Relaxed surfaces of Ti2WCr3O16 (P21/m)

Miller indices refer to the conventional cell with roughly a = 18.9 Å, b = 5.5 Å, c = 5.7 Å, beta = 90.7°. A slab's termination, or an adsorbate's site, needn't be the most stable one. Unless it was free, the lattice is the bulk crystal's, which may come from another functional.

A (001) slab (12 Cr, 64 O, 8 Ti and 4 W atoms), relaxed in r2SCAN+rVV10:
88
Lattice="5.4733 0 0 0 18.8834 0 0 0 27.2286" pbc="T T F"
O 4.105 8.914 7.301
O 1.368 4.079 7.622
O 1.368 13.869 7.626
O 4.105 18.386 7.686
W 4.105 8.638 8.977
Cr 1.368 13.471 9.13
Cr 1.368 3.803 9.153
Cr 4.105 18.056 9.206
O 0.067 7.641 9.399
O 2.669 7.641 9.399
O 0.002 2.922 9.544
O 2.734 2.922 9.544
O 0.011 12.553 9.457
O 2.726 12.553 9.457
O 2.741 17.164 9.568
O 5.469 17.164 9.568
O 4.105 10.223 9.846
O 1.368 5.247 9.978
O 4.105 0.591 10.086
O 1.368 14.837 10.074
Ti 1.368 7.057 10.686
Ti 4.105 11.974 10.677
Ti 4.105 2.385 10.798
Ti 1.368 16.63 10.832
O 1.368 8.832 11.486
O 4.105 13.77 11.472
O 4.105 4.175 11.566
O 1.368 18.415 11.578
O 2.762 6.523 11.918
O 5.448 6.523 11.918
O 2.782 11.38 11.951
O 5.428 11.38 11.951
O 0.017 1.859 12.055
O 2.72 1.859 12.055
O 2.748 16.062 12.064
O 5.462 16.062 12.064
Cr 4.105 5.642 12.347
Cr 1.368 0.964 12.43
W 1.368 10.378 12.403
Cr 4.105 15.148 12.395
O 4.105 8.999 13.121
O 1.368 4.306 13.306
O 1.368 13.652 13.324
O 4.105 18.422 13.257
O 4.105 5.453 13.904
O 4.105 14.798 13.922
O 1.368 0.683 13.971
O 1.368 10.105 14.108
Cr 1.368 3.956 14.834
W 4.105 8.726 14.826
Cr 4.105 18.14 14.798
Cr 1.368 13.462 14.882
O 0.011 3.043 15.165
O 2.725 3.043 15.165
O 2.753 17.245 15.173
O 5.457 17.245 15.173
O 0.045 7.724 15.277
O 2.691 7.724 15.277
O 0.025 12.581 15.311
O 2.712 12.581 15.311
O 4.105 0.689 15.651
O 4.105 10.272 15.743
O 1.368 14.929 15.662
O 1.368 5.335 15.756
Ti 4.105 2.474 16.396
Ti 1.368 16.719 16.43
Ti 4.105 12.047 16.543
Ti 1.368 7.13 16.551
O 1.368 18.514 17.143
O 4.105 4.267 17.155
O 4.105 13.857 17.251
O 1.368 8.881 17.382
O 0.004 1.94 17.661
O 2.732 1.94 17.661
O 2.739 16.183 17.684
O 5.471 16.183 17.684
O 2.748 6.552 17.771
O 5.462 6.552 17.771
O 2.804 11.463 17.83
O 5.406 11.463 17.83
Cr 1.368 1.048 18.022
Cr 4.105 5.634 18.098
Cr 4.105 15.301 18.076
W 1.368 10.466 18.252
O 1.368 0.718 19.542
O 4.105 5.236 19.602
O 4.105 15.025 19.606
O 1.368 10.19 19.928

A (001) slab (18 Cr, 96 O, 12 Ti and 6 W atoms), relaxed in r2SCAN+rVV10 with the first 52 atoms held:
132
Lattice="5.4733 0 0 0 18.8834 0 0 0 32.9288" pbc="T T F"
O 4.105 9.003 13.07
O 1.368 4.195 13.303
O 1.368 13.746 13.297
O 4.105 18.419 13.298
O 1.368 0.685 13.931
O 4.105 5.358 13.932
O 4.105 14.909 13.926
O 1.368 10.101 14.158
Cr 1.368 3.914 14.845
W 4.105 8.728 14.774
Cr 1.368 13.502 14.847
Cr 4.105 18.145 14.841
O 0.009 3.025 15.222
O 2.727 3.025 15.222
O 0.043 7.711 15.197
O 2.694 7.711 15.197
O 0.019 12.611 15.24
O 2.717 12.611 15.24
O 2.748 17.26 15.222
O 5.462 17.26 15.222
O 4.105 0.694 15.688
O 1.368 5.338 15.694
O 4.105 10.288 15.666
O 1.368 14.94 15.674
Ti 4.105 2.465 16.458
Ti 1.368 7.126 16.464
Ti 4.105 12.052 16.465
Ti 1.368 16.713 16.471
O 4.105 13.84 17.234
O 1.368 18.484 17.241
O 4.105 4.238 17.254
O 1.368 8.89 17.263
O 0.012 1.918 17.707
O 2.725 1.918 17.707
O 2.756 6.567 17.689
O 5.454 6.567 17.689
O 2.779 11.467 17.732
O 5.431 11.467 17.732
O 2.746 16.153 17.707
O 5.464 16.153 17.707
Cr 1.368 1.033 18.088
Cr 4.105 5.675 18.082
Cr 4.105 15.264 18.084
W 1.368 10.45 18.155
O 4.105 9.077 18.77
O 1.368 4.268 19.003
O 1.368 13.82 18.997
O 4.105 18.493 18.998
O 1.368 0.759 19.631
O 4.105 5.432 19.632
O 4.105 14.983 19.626
O 1.368 10.175 19.859
O 4.105 8.907 7.374
O 1.368 4.172 7.636
O 1.368 13.785 7.628
O 4.105 18.405 7.636
W 4.105 8.631 9.05
Cr 1.368 13.446 9.146
Cr 1.368 3.832 9.154
Cr 4.105 18.069 9.155
O 0.002 2.936 9.51
O 2.735 2.936 9.51
O 0.066 7.631 9.47
O 2.67 7.631 9.47
O 0.011 12.542 9.507
O 2.726 12.542 9.507
O 2.74 17.176 9.512
O 5.47 17.176 9.512
O 4.105 10.217 9.916
O 4.105 0.6 10.04
O 1.368 5.24 10.04
O 1.368 14.848 10.035
Ti 4.105 11.977 10.734
Ti 4.105 2.39 10.76
Ti 1.368 7.047 10.756
Ti 1.368 16.645 10.779
O 4.105 4.178 11.54
O 1.368 8.83 11.541
O 4.105 13.772 11.521
O 1.368 18.427 11.529
O 0.014 1.861 12.017
O 2.723 1.861 12.017
O 2.76 6.506 11.99
O 5.45 6.506 11.99
O 2.778 11.388 12.009
O 5.431 11.388 12.009
O 2.75 16.09 12.014
O 5.46 16.09 12.014
Cr 1.368 0.97 12.391
Cr 4.105 5.609 12.383
Cr 4.105 15.191 12.384
W 1.368 10.379 12.453
Cr 1.368 3.986 20.545
W 4.105 8.799 20.476
Cr 1.368 13.569 20.546
Cr 4.105 18.208 20.538
O 0.013 3.088 20.915
O 2.724 3.088 20.915
O 0.042 7.79 20.92
O 2.695 7.79 20.92
O 0.023 12.671 20.939
O 2.714 12.671 20.939
O 2.75 17.317 20.912
O 5.46 17.317 20.912
O 4.105 0.751 21.4
O 1.368 5.406 21.407
O 4.105 10.348 21.387
O 1.368 15 21.389
Ti 4.105 2.533 22.15
Ti 1.368 7.201 22.195
Ti 4.105 12.13 22.173
Ti 1.368 16.787 22.169
O 4.105 4.33 22.894
O 4.105 13.938 22.889
O 1.368 18.578 22.888
O 1.368 8.96 23.012
O 0.004 2.002 23.417
O 2.733 2.002 23.417
O 2.747 6.636 23.421
O 5.463 6.636 23.421
O 2.739 16.242 23.419
O 5.471 16.242 23.419
O 2.803 11.547 23.459
O 5.407 11.547 23.459
Cr 1.368 1.109 23.774
Cr 4.105 5.732 23.783
Cr 4.105 15.346 23.774
W 1.368 10.547 23.879
O 1.368 0.773 25.293
O 4.105 5.393 25.301
O 4.105 15.006 25.292
O 1.368 10.271 25.554
